Relaxed structures from a DFT study of Ta on Al's site in Al7BN8 (Cm)

They can include metastable forms and reference structures, such as a clean host or a free molecule. Learned potentials proposed many of the starting structures, and made any amorphous part.

A periodic cell (Al41B6N48Ta, charge -2, net moment 2 μB), relaxed in DD-RSH-CAM:
96
Lattice="9.7657 0 0.0055 4.8829 -9.1373 0.0027 -0.0177 0 -10.5579" pbc="T T T"
Al 5.045 -0.048 -10.552
Al 4.874 -9.134 -10.543
Al 5.032 -6.108 -10.521
N 12.887 -6.105 -10.521
Al 9.722 -6.04 -10.53
Al 4.884 -3.064 -10.54
N 8.004 -3.076 -10.498
Al 9.872 -3.054 -10.517
N 5.457 -7.654 -9.639
N 10.314 -7.624 -9.633
Al 12.242 -7.591 -9.625
Al 7.405 -4.656 -9.552
Al 2.505 -4.613 -9.63
N 5.482 -4.55 -9.626
N 10.408 -4.568 -9.623
N 5.507 -1.569 -9.619
Al 7.384 -1.582 -9.619
Al 2.482 -1.519 -9.646
N 10.371 -1.506 -9.631
Ta 7.663 -7.506 -9.537
Al 4.991 -7.603 -7.862
Al 9.755 -4.601 -7.872
Al 9.797 -7.581 -7.8
N 12.803 -7.474 -7.776
N 3.052 -4.717 -7.782
Al 4.982 -4.578 -7.843
N 7.924 -1.58 -7.783
N 3.035 -1.47 -7.8
Al 4.943 -1.5 -7.845
Al 9.838 -1.545 -7.842
N 7.873 -4.231 -7.69
N 7.935 -7.924 -7.504
Al 7.427 -6.068 -7.142
N 10.43 -9.13 -6.977
Al 12.262 -9.108 -6.962
N 5.555 -6.09 -6.985
N 10.626 -6.079 -6.984
B 12.231 -6.089 -6.99
Al 2.484 -3.086 -6.98
N 10.412 -3.074 -6.992
N 5.683 -3.009 -6.989
B 7.341 -2.986 -6.973
N 0.808 -0.028 -6.98
B 2.447 -0.032 -6.907
N 12.763 -6.097 -5.372
N 7.855 -2.993 -5.365
Al 4.897 -6.094 -5.285
N 8.012 -6.073 -5.313
Al 9.881 -6.087 -5.257
Al 9.75 -3.054 -5.28
Al 4.994 -3.036 -5.253
N 2.966 -0.077 -5.321
Al 4.864 -0.004 -5.273
N 12.891 -9.13 -5.226
N 3.118 -3.066 -5.247
Al 0.117 -0.011 -5.242
N 5.5 -7.596 -4.362
Al 7.387 -7.58 -4.418
N 10.376 -7.636 -4.354
Al 12.256 -7.641 -4.351
Al 2.493 -4.553 -4.359
N 5.487 -4.584 -4.365
Al 7.37 -4.585 -4.43
N 10.383 -4.547 -4.349
Al 2.474 -1.599 -4.334
N 10.359 -1.564 -4.335
N 5.488 -1.497 -4.34
Al 7.368 -1.478 -4.336
Al 4.972 -7.627 -2.58
Al 9.835 -7.6 -2.573
N 7.926 -7.515 -2.581
N 7.914 -4.657 -2.615
Al 4.958 -4.555 -2.584
Al 9.832 -4.592 -2.575
Al 4.953 -1.546 -2.568
Al 9.835 -1.521 -2.557
N 12.816 -7.749 -2.509
N 3.042 -4.453 -2.514
N 3.033 -1.69 -2.514
N 7.921 -1.399 -2.49
N 5.693 -6.082 -1.762
B 7.346 -6.022 -1.786
N 10.44 -6.097 -1.707
Al 12.272 -6.102 -1.683
B 2.464 -3.06 -1.705
N 5.55 -3.051 -1.706
Al 7.392 -3.074 -1.67
N 10.589 -3.056 -1.72
N 0.664 -0.007 -1.716
Al 2.502 -0.01 -1.726
N 5.725 -0.007 -1.748
B 7.352 -0.017 -1.713
N 7.895 -5.926 -0.39
N 2.999 -3.072 -0.126
N 7.86 -0.014 -0.118
N 3.201 -0.111 -0.045

A periodic cell (Al41B6N48Ta, charge -4, net moment 2 μB), relaxed in DD-RSH-CAM:
96
Lattice="9.7657 0 0.0055 4.8829 -9.1373 0.0027 -0.0177 0 -10.5579" pbc="T T T"
Al 4.857 -9.12 -10.546
Al 5.018 -6.1 -10.542
Al 4.87 -3.06 -10.544
N 7.979 -3.08 -10.478
Al 9.848 -3.031 -10.516
Al 5.016 -0.053 -10.547
N 10.301 -7.613 -9.657
Al 12.241 -7.582 -9.696
Al 2.502 -4.598 -9.699
N 5.45 -7.641 -9.638
N 10.398 -4.553 -9.643
N 5.481 -4.548 -9.627
N 5.487 -1.568 -9.602
Al 7.366 -1.585 -9.589
Al 2.465 -1.492 -9.612
N 10.352 -1.488 -9.614
Ta 7.653 -7.477 -9.547
Al 7.403 -4.664 -9.542
Al 4.974 -7.587 -7.863
N 12.79 -7.482 -7.86
N 3.042 -4.684 -7.866
Al 9.747 -4.59 -7.886
Al 9.782 -7.574 -7.819
Al 4.965 -4.576 -7.846
N 7.911 -1.571 -7.753
N 3.022 -1.453 -7.765
Al 4.931 -1.492 -7.828
Al 9.825 -1.531 -7.826
N 7.867 -4.214 -7.681
N 7.924 -7.919 -7.501
Al 7.414 -6.06 -7.133
B 12.231 -6.078 -7.062
N 10.426 -9.114 -6.98
N 5.541 -6.08 -6.968
N 10.593 -6.069 -7.032
Al 2.484 -3.106 -6.962
N 10.408 -3.067 -6.994
N 5.672 -3.002 -6.982
B 7.347 -2.967 -6.954
N 0.796 -0.017 -6.973
Al 12.262 -9.064 -6.946
B 2.453 -0.032 -6.894
N 12.727 -6.085 -5.611
N 7.863 -2.971 -5.359
Al 9.766 -9.121 -5.258
N 8.021 -6.062 -5.314
Al 9.907 -6.078 -5.269
Al 9.768 -3.054 -5.268
N 2.977 -0.078 -5.316
Al 4.986 -9.133 -5.229
N 12.881 -9.069 -5.202
Al 4.83 -6.085 -5.246
N 3.108 -3.105 -5.221
Al 4.98 -3.033 -5.243
N 5.516 -7.598 -4.366
Al 7.391 -7.572 -4.412
N 10.392 -7.619 -4.357
N 5.502 -4.563 -4.37
Al 7.374 -4.574 -4.423
N 10.4 -4.545 -4.353
Al 12.322 -7.479 -4.266
Al 2.557 -4.693 -4.275
Al 2.475 -1.613 -4.324
N 10.356 -1.553 -4.331
N 5.485 -1.489 -4.336
Al 7.37 -1.441 -4.323
Al 4.873 -7.569 -2.601
Al 9.87 -7.6 -2.576
N 7.946 -7.489 -2.577
N 7.934 -4.661 -2.614
Al 4.866 -4.598 -2.602
Al 9.865 -4.571 -2.58
Al 4.932 -1.557 -2.561
Al 9.814 -1.492 -2.55
N 3.019 -1.598 -2.505
N 7.907 -1.467 -2.481
N 12.756 -7.966 -2.4
N 2.986 -4.218 -2.405
Al 12.345 -6.09 -1.895
N 5.728 -6.076 -1.751
B 7.365 -6.022 -1.796
N 5.524 -9.102 -1.717
Al 7.362 -9.093 -1.721
N 10.473 -6.085 -1.733
N 5.531 -3.075 -1.711
Al 7.373 -3.108 -1.667
B 2.463 -2.981 -1.683
N 10.555 -3.002 -1.7
B 7.345 -0.073 -1.693
N 5.689 -0.043 -1.727
N 7.931 -5.919 -0.396
N 12.899 -6.092 -0.053
N 2.988 -3.005 -0.08
N 7.846 -0.057 -0.074
Al 9.777 -6.029 -0.015
N 3.171 -0.088 -0.027
